Relaxed surfaces of SnRu3Sc4 (P4/mmm)

Miller indices refer to the conventional cell with roughly a = 4.5 Å, c = 6.7 Å. A slab's termination, or an adsorbate's site, needn't be the most stable one. Unless it was free, the lattice is the bulk crystal's, which may come from another functional.

A (001) slab (6 Ru, 8 Sc and 2 Sn atoms), relaxed in RPBE with the first 10 atoms held:
16
Lattice="4.6332 0 0 0 4.6332 0 0 0 26.7631" pbc="T T F"
Sn 0 0 6.009
Ru 2.317 2.317 6.554
Sc 2.317 0 8.028
Sc 0 2.317 8.028
Ru 0 0 9.633
Ru 2.317 2.317 9.633
Sc 2.317 0 11.196
Sc 0 2.317 11.196
Sn 0 0 13.067
Ru 2.317 2.317 13.067
Sc 2.317 0 14.912
Sc 0 2.317 14.912
Ru 0 0 16.562
Ru 2.317 2.317 16.565
Sc 2.317 0 17.998
Sc 0 2.317 17.998

A (001) slab with N added as an adsorbate (1 N, 12 Ru, 16 Sc and 4 Sn atoms), relaxed in RPBE with the first 20 atoms held:
33
Lattice="4.6332 4.6332 0 -4.6332 4.6332 0 0 0 26.7631" pbc="T T F"
Sn 0 0 6.009
Sn 0 4.633 6.009
Ru -2.317 2.317 6.554
Ru 2.317 2.317 6.554
Sc 0 2.317 8.028
Sc -2.317 4.633 8.028
Sc 2.317 4.633 8.028
Sc 0 6.95 8.028
Ru 0 0 9.633
Ru -2.317 2.317 9.633
Ru 2.317 2.317 9.633
Ru 0 4.633 9.633
Sc 0 2.317 11.196
Sc -2.317 4.633 11.196
Sc 2.317 4.633 11.196
Sc 0 6.95 11.196
Sn 0 0 13.067
Ru -2.317 2.317 13.067
Ru 2.317 2.317 13.067
Sn 0 4.633 13.067
Sc 0 2.342 14.913
Sc -2.291 4.633 14.913
Sc 2.291 4.633 14.913
Sc 0 6.925 14.913
Ru 0 0 16.315
Ru -2.317 2.317 16.538
Ru 2.317 2.317 16.538
Ru 0 4.633 16.559
Sc 0 2.193 18.049
Sc -2.44 4.633 18.049
Sc 2.44 4.633 18.049
Sc 0 7.074 18.049
N 0 0 18.496
